Relaxed crystal structures

MgHgPb (F-43m), relaxed in r2SCAN:
{"group": "F-43m", "cell": {"a": 6.972}, "sites": [["Pb", "4a", 0, 0, 0], ["Hg", "4c", 0.25, 0.25, 0.25], ["Mg", "4d", 0.75, 0.75, 0.75]]}

MgHgPb (P4/nmm), no spin, relaxed in r2SCAN:
{"group": "P4/nmm", "origin": 2, "cell": {"a": 3.671, "c": 11.914}, "sites": [["Mg", "2c", 0.25, 0.25, 0.0722], ["Pb", "2c", 0.25, 0.25, 0.7783], ["Hg", "2c", 0.25, 0.25, 0.4223]]}

MgHgPb (P4mm), relaxed in r2SCAN:
{"group": "P4mm", "cell": {"a": 3.409, "c": 12.568}, "sites": [["Mg", "1a", 0, 0, 0], ["Hg", "1b", 0.5, 0.5, 0.1377], ["Mg", "1a", 0, 0, 0.2795], ["Hg", "1b", 0.5, 0.5, 0.4206], ["Pb", "1a", 0, 0, 0.6037], ["Pb", "1b", 0.5, 0.5, 0.8246]]}

MgHgSn (P4mm), relaxed in r2SCAN:
{"group": "P4mm", "cell": {"a": 3.331, "c": 12.438}, "sites": [["Mg", "1a", 0, 0, 0], ["Hg", "1b", 0.5, 0.5, 0.1464], ["Mg", "1a", 0, 0, 0.2953], ["Hg", "1b", 0.5, 0.5, 0.445], ["Sn", "1a", 0, 0, 0.6293], ["Sn", "1b", 0.5, 0.5, 0.8287]]}

MgCdPb (P4mm), relaxed in r2SCAN:
{"group": "P4mm", "cell": {"a": 3.391, "c": 12.803}, "sites": [["Mg", "1a", 0, 0, 0], ["Cd", "1b", 0.5, 0.5, 0.1436], ["Mg", "1a", 0, 0, 0.2857], ["Cd", "1b", 0.5, 0.5, 0.432], ["Pb", "1a", 0, 0, 0.608], ["Pb", "1b", 0.5, 0.5, 0.8294]]}

MgHgPb (I4mm), relaxed in r2SCAN:
{"group": "I4mm", "cell": {"a": 3.461, "c": 36.568}, "sites": [["Mg", "2a", 0, 0, 0], ["Mg", "2a", 0, 0, 0.0934], ["Mg", "2a", 0, 0, 0.188], ["Hg", "2a", 0, 0, 0.5461], ["Hg", "2a", 0, 0, 0.6402], ["Hg", "2a", 0, 0, 0.7353], ["Pb", "2a", 0, 0, 0.2987], ["Pb", "2a", 0, 0, 0.8681], ["Pb", "2a", 0, 0, 0.4402]]}
